Relaxed crystal structures

Sr2PbI6 (R-3m), relaxed in r2SCAN+rVV10:
{"group": "R-3m", "cell": {"a": 4.687, "c": 62.914}, "sites": [["Sr", "6c", 0, 0, 0.4441], ["Pb", "3a", 0, 0, 0], ["I", "6c", 0, 0, 0.0815], ["I", "6c", 0, 0, 0.1934], ["I", "6c", 0, 0, 0.3046]]}

HfZr2I6 (P21/m), relaxed in r2SCAN+rVV10:
{"group": "P2_1/m", "cell": {"a": 6.843, "b": 11.192, "c": 7.642, "beta": 94.12}, "sites": [["Hf", "2e", 0.1852, 0.75, 0.0051], ["Zr", "4f", 0.1865, 0.0839, 0.0052], ["I", "2e", 0.1033, 0.25, 0.2897], ["I", "4f", 0.1098, 0.5842, 0.2876], ["I", "2e", 0.5923, 0.75, 0.2154], ["I", "4f", 0.597, 0.0848, 0.2142]]}

HfZr2I6 (C2/m), relaxed in r2SCAN+rVV10:
{"group": "C2/m", "cell": {"a": 45.096, "b": 3.731, "c": 6.83, "beta": 90.66}, "sites": [["Hf", "4i", 0.7511, 0, 0.8188], ["Zr", "4i", 0.4176, 0, 0.798], ["Zr", "4i", 0.9155, 0, 0.4227], ["I", "4i", 0.2991, 0, 0.9205], ["I", "4i", 0.7854, 0, 0.4218], ["I", "4i", 0.9654, 0, 0.6963], ["I", "4i", 0.4531, 0, 0.1913], ["I", "4i", 0.3676, 0, 0.5248], ["I", "4i", 0.8801, 0, 0.0297]]}

Mg2ZrI6 (P21/m), relaxed in r2SCAN+rVV10:
{"group": "P2_1/m", "cell": {"a": 7.081, "b": 3.996, "c": 21.326, "beta": 89.88}, "sites": [["Zr", "2e", 0.1831, 0.25, 0.0013], ["Mg", "2e", 0.7536, 0.75, 0.3368], ["Mg", "2e", 0.2542, 0.25, 0.3358], ["I", "2e", 0.0932, 0.75, 0.0992], ["I", "2e", 0.5875, 0.25, 0.0736], ["I", "2e", 0.4237, 0.75, 0.2557], ["I", "2e", 0.9205, 0.25, 0.2567], ["I", "2e", 0.0865, 0.75, 0.4161], ["I", "2e", 0.585, 0.25, 0.4165]]}
